Relaxed structures: ScPd2Cd

In ScPd2Cd, every Pd atom was replaced by Ni or Pt. Each began in the structure of ScPd2Cd, and the atoms and the lattice relaxed within its symmetry.

ScPd2Cd (Fm-3m), relaxed in revTPSS (VASP):
{"group": "Fm-3m", "cell": {"a": 6.477}, "sites": [["Cd", "4b", 0, 0, 0.5], ["Pd", "8c", 0.25, 0.25, 0.25], ["Sc", "4a", 0, 0, 0]]}

ScPd2Cd (Fm-3m), relaxed in TM (VASP):
{"group": "Fm-3m", "cell": {"a": 6.486}, "sites": [["Cd", "4b", 0, 0, 0.5], ["Pd", "8c", 0.25, 0.25, 0.25], ["Sc", "4a", 0, 0, 0]]}

ScPd2Cd (Fm-3m), relaxed in HSE06 (VASP):
{"group": "Fm-3m", "cell": {"a": 6.54}, "sites": [["Cd", "4b", 0, 0, 0.5], ["Pd", "8c", 0.25, 0.25, 0.25], ["Sc", "4a", 0, 0, 0]]}

ScPd2Cd (Fm-3m), relaxed in LDA (SIESTA):
{"group": "Fm-3m", "cell": {"a": 6.385}, "sites": [["Cd", "4b", 0, 0, 0.5], ["Pd", "8c", 0.25, 0.25, 0.25], ["Sc", "4a", 0, 0, 0]]}

ScNi2Cd (Fm-3m), relaxed in PBEsol (VASP):
{"group": "Fm-3m", "cell": {"a": 6.167}, "sites": [["Cd", "4b", 0, 0, 0.5], ["Ni", "8c", 0.25, 0.25, 0.25], ["Sc", "4a", 0, 0, 0]]}

ScNi2Cd (Fm-3m), relaxed in revTPSS (VASP):
{"group": "Fm-3m", "cell": {"a": 6.173}, "sites": [["Cd", "4b", 0, 0, 0.5], ["Ni", "8c", 0.25, 0.25, 0.25], ["Sc", "4a", 0, 0, 0]]}

ScNi2Cd (Fm-3m), relaxed in TM (VASP):
{"group": "Fm-3m", "cell": {"a": 6.184}, "sites": [["Cd", "4b", 0, 0, 0.5], ["Ni", "8c", 0.25, 0.25, 0.25], ["Sc", "4a", 0, 0, 0]]}

ScNi2Cd (Fm-3m), relaxed in HSE06 (VASP):
{"group": "Fm-3m", "cell": {"a": 6.231}, "sites": [["Cd", "4b", 0, 0, 0.5], ["Ni", "8c", 0.25, 0.25, 0.25], ["Sc", "4a", 0, 0, 0]]}

ScNi2Cd (Fm-3m), relaxed in LDA (SIESTA):
{"group": "Fm-3m", "cell": {"a": 6.079}, "sites": [["Cd", "4b", 0, 0, 0.5], ["Ni", "8c", 0.25, 0.25, 0.25], ["Sc", "4a", 0, 0, 0]]}

ScPt2Cd (Fm-3m), unstable to distortion according to a learned potential, relaxed in r2SCAN (VASP):
{"group": "Fm-3m", "cell": {"a": 6.531}, "sites": [["Cd", "4b", 0, 0, 0.5], ["Pt", "8c", 0.25, 0.25, 0.25], ["Sc", "4a", 0, 0, 0]]}

ScPt2Cd (Fm-3m), unstable to distortion according to a learned potential, relaxed in PBEsol (VASP):
{"group": "Fm-3m", "cell": {"a": 6.476}, "sites": [["Cd", "4b", 0, 0, 0.5], ["Pt", "8c", 0.25, 0.25, 0.25], ["Sc", "4a", 0, 0, 0]]}

ScPt2Cd (Fm-3m), unstable to distortion according to a learned potential, relaxed in revTPSS (VASP):
{"group": "Fm-3m", "cell": {"a": 6.488}, "sites": [["Cd", "4b", 0, 0, 0.5], ["Pt", "8c", 0.25, 0.25, 0.25], ["Sc", "4a", 0, 0, 0]]}

ScPt2Cd (Fm-3m), unstable to distortion according to a learned potential, relaxed in TM (VASP):
{"group": "Fm-3m", "cell": {"a": 6.493}, "sites": [["Cd", "4b", 0, 0, 0.5], ["Pt", "8c", 0.25, 0.25, 0.25], ["Sc", "4a", 0, 0, 0]]}

ScNi2Cd (Fm-3m), held on the lattice of ScPd2Cd, spin-polarized, relaxed in r2SCAN (VASP):
{"group": "Fm-3m", "cell": {"a": 6.522}, "sites": [["Cd", "4b", 0, 0, 0.5], ["Ni", "8c", 0.25, 0.25, 0.25], ["Sc", "4a", 0, 0, 0]]}

ScNi2Cd (Fm-3m), held on the lattice of ScPd2Cd, spin-polarized, relaxed in PBEsol (VASP):
{"group": "Fm-3m", "cell": {"a": 6.462}, "sites": [["Cd", "4b", 0, 0, 0.5], ["Ni", "8c", 0.25, 0.25, 0.25], ["Sc", "4a", 0, 0, 0]]}

ScNi2Cd (Fm-3m), held on the lattice of ScPd2Cd, spin-polarized, relaxed in revTPSS (VASP):
{"group": "Fm-3m", "cell": {"a": 6.477}, "sites": [["Cd", "4b", 0, 0, 0.5], ["Ni", "8c", 0.25, 0.25, 0.25], ["Sc", "4a", 0, 0, 0]]}

ScNi2Cd (Fm-3m), held on the lattice of ScPd2Cd, spin-polarized, relaxed in TM (VASP):
{"group": "Fm-3m", "cell": {"a": 6.486}, "sites": [["Cd", "4b", 0, 0, 0.5], ["Ni", "8c", 0.25, 0.25, 0.25], ["Sc", "4a", 0, 0, 0]]}
